Relaxed structures from a DFT study of P on Ir's site at the intrinsic stacking fault on (111) in Ir (Fm-3m)

They can include metastable forms and reference structures, such as a clean host or a free molecule. Learned potentials proposed many of the starting structures, and made any amorphous part.

A guest at one site (Ir131P), relaxed in r2SCAN:
132
Lattice="8.1569 -4.7094 0 0 9.4187 0 0 0 24.4309" pbc="T T T"
Ir 4.081 2.349 0
Ir 0.004 4.706 0.001
Ir 4.088 7.056 0.005
Ir 4.079 -0.785 2.216
Ir 6.799 -0.792 2.218
Ir 0.007 1.563 2.217
Ir 2.731 1.567 2.201
Ir 5.447 1.567 2.218
Ir 1.364 3.914 2.218
Ir 4.083 3.922 2.218
Ir 6.804 3.918 2.217
Ir 0.006 6.267 2.203
Ir 2.717 6.274 2.216
Ir 5.442 6.274 2.212
Ir 1.362 8.63 2.21
Ir 5.435 -1.573 4.435
Ir 8.15 -1.58 4.447
Ir 1.352 0.783 4.439
Ir 4.089 0.786 4.432
Ir 6.804 0.781 4.435
Ir 2.722 3.131 4.435
Ir 5.441 3.146 4.448
Ir 8.151 3.144 4.442
Ir 1.361 5.481 4.433
Ir 4.077 5.494 4.435
Ir 6.785 5.498 4.445
Ir 2.729 7.839 4.425
P 0.345 -0.182 6.508
Ir 6.792 -2.361 6.662
Ir 2.732 0.002 6.659
Ir 5.464 -0.004 6.659
Ir 1.331 2.334 6.671
Ir 4.092 2.334 6.661
Ir 6.794 2.377 6.671
Ir 0.024 4.702 6.661
Ir 2.73 4.686 6.659
Ir 5.439 4.71 6.663
Ir 1.357 7.052 6.658
Ir 4.088 7.056 6.659
Ir 8.14 -3.134 8.881
Ir 4.076 -0.787 8.871
Ir 6.795 -0.781 8.872
Ir 2.702 1.57 8.874
Ir 5.427 1.57 8.877
Ir 8.144 1.579 8.873
Ir 1.351 3.928 8.876
Ir 4.07 3.92 8.872
Ir 6.781 3.93 8.879
Ir 2.716 6.277 8.87
Ir 5.443 6.272 8.865
Ir 1.318 8.654 8.851
Ir 5.437 -1.571 11.084
Ir 8.155 -1.578 11.092
Ir 1.356 0.777 11.088
Ir 4.072 0.778 11.086
Ir 6.795 0.786 11.086
Ir 2.714 3.136 11.086
Ir 5.44 3.14 11.092
Ir 1.359 5.497 11.086
Ir 4.076 5.491 11.084
Ir 6.793 5.493 11.095
Ir 2.716 7.847 11.09
Ir 0.002 7.85 11.087
Ir 4.076 -0.79 13.332
Ir 6.801 -0.791 13.328
Ir 0.002 1.568 13.335
Ir 2.72 1.566 13.336
Ir 5.439 1.57 13.33
Ir 1.357 3.919 13.33
Ir 4.083 3.92 13.328
Ir 6.797 3.918 13.334
Ir 0.001 6.275 13.336
Ir 2.719 6.278 13.332
Ir 5.436 6.277 13.337
Ir 1.363 8.628 13.333
Ir 5.441 -1.573 15.545
Ir 1.361 0.78 15.547
Ir 4.08 0.779 15.547
Ir 6.798 0.782 15.544
Ir 0.001 3.137 15.549
Ir 2.719 3.136 15.545
Ir 5.438 3.135 15.549
Ir 1.362 5.491 15.547
Ir 4.08 5.488 15.545
Ir 6.798 5.491 15.546
Ir 0.002 7.845 15.547
Ir 2.722 7.844 15.548
Ir 6.8 -2.36 17.763
Ir 2.721 -0.004 17.762
Ir 5.441 -0.004 17.761
Ir 1.362 2.349 17.762
Ir 4.081 2.35 17.763
Ir 6.8 2.35 17.762
Ir 0.003 4.704 17.763
Ir 2.721 4.705 17.761
Ir 5.441 4.705 17.763
Ir 1.362 7.06 17.762
Ir 4.081 7.06 17.763
Ir 0.002 9.414 17.76
Ir 4.082 -0.79 19.987
Ir 6.8 -0.789 19.987
Ir 0.002 1.565 19.984
Ir 2.722 1.565 19.987
Ir 5.44 1.565 19.987
Ir 1.362 3.92 19.987
Ir 4.081 3.92 19.987
Ir 6.8 3.92 19.984
Ir 0.003 6.275 19.987
Ir 2.722 6.274 19.987
Ir 5.44 6.275 19.987
Ir 1.361 8.63 19.983
Ir 5.44 -1.574 22.207
Ir 1.362 0.78 22.206
Ir 4.082 0.78 22.206
Ir 6.801 0.78 22.204
Ir 0.003 3.136 22.209
Ir 2.723 3.134 22.204
Ir 5.44 3.134 22.209
Ir 1.363 5.489 22.206
Ir 4.081 5.49 22.207
Ir 6.801 5.489 22.206
Ir 0.003 7.845 22.206
Ir 2.722 7.844 22.206
Ir 6.802 -2.36 24.425
Ir 2.723 -0.007 24.423
Ir 5.442 -0.005 24.425
Ir 1.363 2.349 24.424
Ir 6.801 2.35 24.424
Ir 2.723 4.704 24.425
Ir 5.442 4.703 24.425
Ir 1.365 7.06 24.422
Ir 0.003 9.414 24.428

A guest at one site (Ir131P), relaxed in r2SCAN:
132
Lattice="8.1569 -4.7094 0 0 9.4187 0 0 0 24.4309" pbc="T T T"
Ir 0 0.008 0.009
Ir 2.71 0.003 -0.001
Ir 1.345 2.359 0.01
Ir 4.068 2.355 -0.001
Ir 2.708 4.699 0.009
P 3.035 1.384 2.036
Ir 8.154 -3.138 2.22
Ir 1.354 -0.759 2.228
Ir 4.071 -0.791 2.217
Ir 6.802 -0.792 2.215
Ir 5.437 1.572 2.217
Ir 1.352 3.92 2.22
Ir 4.049 3.909 2.228
Ir 6.805 3.905 2.217
Ir 0.017 6.277 2.214
Ir 2.736 6.276 2.217
Ir 5.444 6.259 2.214
Ir 2.703 -1.558 4.435
Ir 5.433 -1.571 4.432
Ir 1.34 0.79 4.442
Ir 4.044 0.801 4.424
Ir 6.792 0.784 4.432
Ir 0.003 3.134 4.426
Ir 2.701 3.148 4.442
Ir 5.416 3.141 4.435
Ir 8.143 3.14 4.436
Ir 1.353 5.5 4.434
Ir 4.067 5.5 4.436
Ir 6.786 5.491 4.434
Ir 6.791 -2.358 6.655
Ir 4.074 -2.348 6.656
Ir 2.714 0.002 6.659
Ir 5.433 -0.002 6.661
Ir 8.153 0.001 6.655
Ir 6.786 2.349 6.656
Ir 1.352 2.355 6.662
Ir 4.07 2.352 6.659
Ir 2.712 4.709 6.663
Ir 5.426 4.708 6.657
Ir 8.15 4.709 6.663
Ir 1.351 7.069 6.657
Ir 8.151 -3.14 8.878
Ir 4.072 -0.786 8.876
Ir 6.789 -0.784 8.864
Ir 2.713 1.569 8.87
Ir 5.432 1.57 8.876
Ir 8.152 1.569 8.873
Ir 1.353 3.924 8.878
Ir 4.074 3.923 8.877
Ir 6.797 3.926 8.862
Ir 2.713 6.272 8.861
Ir 5.433 6.278 8.873
Ir 1.355 8.632 8.877
Ir 5.433 -1.571 11.087
Ir 8.15 -1.57 11.083
Ir 1.355 0.784 11.087
Ir 4.073 0.784 11.086
Ir 6.792 0.783 11.087
Ir 2.714 3.137 11.087
Ir 5.432 3.138 11.085
Ir 8.15 3.138 11.085
Ir 1.354 5.494 11.087
Ir 4.073 5.494 11.085
Ir 6.791 5.492 11.087
Ir 2.714 7.848 11.085
Ir 8.153 -3.142 13.332
Ir 4.075 -0.787 13.334
Ir 6.793 -0.787 13.334
Ir 2.715 1.568 13.331
Ir 5.435 1.567 13.334
Ir 8.153 1.568 13.331
Ir 1.356 3.923 13.332
Ir 4.075 3.923 13.333
Ir 6.794 3.923 13.334
Ir 2.715 6.276 13.334
Ir 5.434 6.277 13.331
Ir 1.355 8.631 13.333
Ir 5.436 -1.573 15.548
Ir 8.153 -1.572 15.547
Ir 1.357 0.783 15.545
Ir 4.075 0.783 15.544
Ir 6.795 0.782 15.548
Ir 2.716 3.136 15.545
Ir 5.435 3.137 15.547
Ir 8.154 3.138 15.548
Ir 1.357 5.492 15.548
Ir 4.075 5.492 15.548
Ir 6.794 5.491 15.548
Ir 2.716 7.846 15.547
Ir 6.795 -2.357 17.762
Ir 2.717 -0.003 17.761
Ir 5.436 -0.003 17.764
Ir 8.154 -0.003 17.762
Ir 1.358 2.351 17.762
Ir 4.076 2.351 17.761
Ir 6.796 2.352 17.761
Ir 2.717 4.708 17.766
Ir 5.436 4.706 17.76
Ir 8.154 4.706 17.766
Ir 1.358 7.061 17.76
Ir 4.076 7.061 17.761
Ir 8.156 -3.144 19.985
Ir 4.078 -0.788 19.982
Ir 6.802 -0.792 19.996
Ir 2.717 1.567 19.989
Ir 5.437 1.565 19.982
Ir 1.359 3.921 19.985
Ir 4.077 3.921 19.984
Ir 6.796 3.92 19.99
Ir 0 6.276 19.984
Ir 2.718 6.276 19.99
Ir 5.437 6.275 19.984
Ir 1.358 8.631 19.984
Ir 6.798 -3.926 22.209
Ir 5.432 -1.573 22.207
Ir 8.155 -1.573 22.201
Ir 1.362 0.779 22.209
Ir 4.076 0.782 22.2
Ir 6.793 0.786 22.207
Ir 2.721 3.134 22.209
Ir 5.446 3.138 22.19
Ir 1.357 5.488 22.209
Ir 4.078 5.485 22.209
Ir 0.004 7.848 22.209
Ir 2.721 7.836 22.19
Ir 6.792 -2.355 24.426
Ir 5.443 -0.007 24.418
Ir 8.15 -0.002 24.426
Ir 6.803 2.356 24.423
Ir 5.437 4.702 24.425
Ir 1.361 7.062 24.425
Ir 4.076 7.053 24.423

A guest at one site (Ir131P), relaxed in r2SCAN:
132
Lattice="8.1569 -4.7094 0 0 9.4187 0 0 0 24.4309" pbc="T T T"
Ir 6.822 -2.362 0.008
Ir 2.718 0.008 0.001
Ir 1.361 2.356 0.001
Ir 1.361 7.098 0.008
Ir 5.455 -3.133 2.214
Ir 1.371 -0.772 2.223
Ir 4.085 -0.783 2.213
Ir 6.805 -0.774 2.216
Ir 0.013 1.581 2.222
Ir 2.712 1.57 2.206
Ir 5.439 1.576 2.212
Ir 1.361 3.936 2.213
Ir 4.081 3.929 2.212
Ir 6.826 3.946 2.209
Ir 0.011 6.298 2.214
Ir 2.728 6.287 2.215
Ir 6.802 -3.921 4.436
Ir 2.723 -1.565 4.438
Ir 5.446 -1.564 4.433
Ir 1.362 0.791 4.438
Ir 4.08 0.788 4.431
Ir 6.798 0.797 4.432
Ir 0.002 3.148 4.438
Ir 2.718 3.147 4.431
Ir 5.438 3.144 4.437
Ir 1.364 5.506 4.433
Ir 4.085 5.496 4.432
Ir 0.001 7.858 4.436
Ir 4.074 -2.346 6.646
Ir 4.084 2.363 6.648
Ir 0.001 4.708 6.646
Ir 6.798 -2.349 6.662
Ir 0.002 0.006 6.656
Ir 2.721 0.006 6.662
Ir 5.439 0.006 6.658
Ir 1.361 2.361 6.662
Ir 6.799 2.361 6.661
Ir 2.721 4.715 6.658
Ir 5.439 4.715 6.661
Ir 1.36 7.07 6.662
Ir 5.438 -3.133 8.87
Ir 1.36 -0.779 8.873
Ir 4.081 -0.781 8.872
Ir 6.799 -0.778 8.872
Ir 0.001 1.575 8.873
Ir 2.723 1.577 8.868
Ir 5.439 1.576 8.873
Ir 1.36 3.932 8.872
Ir 4.08 3.929 8.873
Ir 6.799 3.93 8.873
Ir 0.001 6.283 8.87
Ir 2.721 6.284 8.872
Ir 6.798 -3.92 11.088
Ir 2.718 -1.564 11.086
Ir 5.438 -1.565 11.085
Ir 1.359 0.79 11.088
Ir 4.078 0.789 11.085
Ir 6.798 0.79 11.085
Ir 0 3.143 11.086
Ir 2.719 3.144 11.085
Ir 5.439 3.145 11.086
Ir 1.36 5.499 11.085
Ir 4.079 5.499 11.085
Ir 0 7.855 11.088
Ir 5.438 -3.137 13.333
Ir 8.156 -3.138 13.332
Ir 1.357 -0.781 13.332
Ir 4.076 -0.782 13.333
Ir 6.797 -0.782 13.333
Ir 2.717 1.573 13.333
Ir 5.436 1.573 13.333
Ir 8.156 1.575 13.333
Ir 1.358 3.927 13.333
Ir 4.077 3.928 13.333
Ir 6.797 3.928 13.331
Ir 2.717 6.284 13.333
Ir 6.795 -3.922 15.546
Ir 5.435 -1.568 15.545
Ir 1.356 0.787 15.547
Ir 4.076 0.788 15.546
Ir 6.794 0.787 15.545
Ir 2.717 3.142 15.547
Ir 5.433 3.141 15.549
Ir 8.154 3.142 15.546
Ir 1.356 5.496 15.545
Ir 4.075 5.497 15.545
Ir 2.718 -1.569 15.551
Ir 8.154 -1.565 15.551
Ir 8.154 -4.707 17.764
Ir 4.076 -2.354 17.765
Ir 6.794 -2.353 17.76
Ir 2.715 0.001 17.761
Ir 5.434 0.001 17.76
Ir 8.153 0.003 17.764
Ir 1.356 2.356 17.761
Ir 4.069 2.353 17.771
Ir 6.793 2.357 17.758
Ir 2.715 4.711 17.76
Ir 5.434 4.71 17.758
Ir 1.356 7.066 17.76
Ir 8.15 -3.139 19.987
Ir 4.073 -0.78 19.989
Ir 6.793 -0.789 19.989
Ir 2.716 1.572 19.981
Ir 5.439 1.572 19.987
Ir 8.151 1.56 19.968
Ir 1.357 3.923 19.989
Ir 4.078 3.93 19.987
Ir 6.795 3.926 19.979
Ir 2.71 6.282 19.989
Ir 5.424 6.284 19.968
Ir 1.354 8.633 19.987
Ir 6.802 -3.918 22.206
Ir 2.716 -1.557 22.219
Ir 5.434 -1.571 22.205
Ir 1.366 0.793 22.223
Ir 4.079 0.791 22.206
Ir 6.796 0.779 22.202
Ir 0.006 3.137 22.22
Ir 2.721 3.143 22.206
Ir 5.428 3.138 22.198
Ir 1.353 5.497 22.205
Ir 4.069 5.501 22.203
Ir 0.005 7.855 22.205
P 7.856 4.533 24.223
Ir 5.428 -0.012 24.425
Ir 8.137 0.004 24.428
Ir 4.071 2.354 24.425
Ir 6.802 2.359 24.428
Ir 2.7 4.714 24.425
Ir 5.442 4.718 24.428
Ir 4.068 7.051 24.427
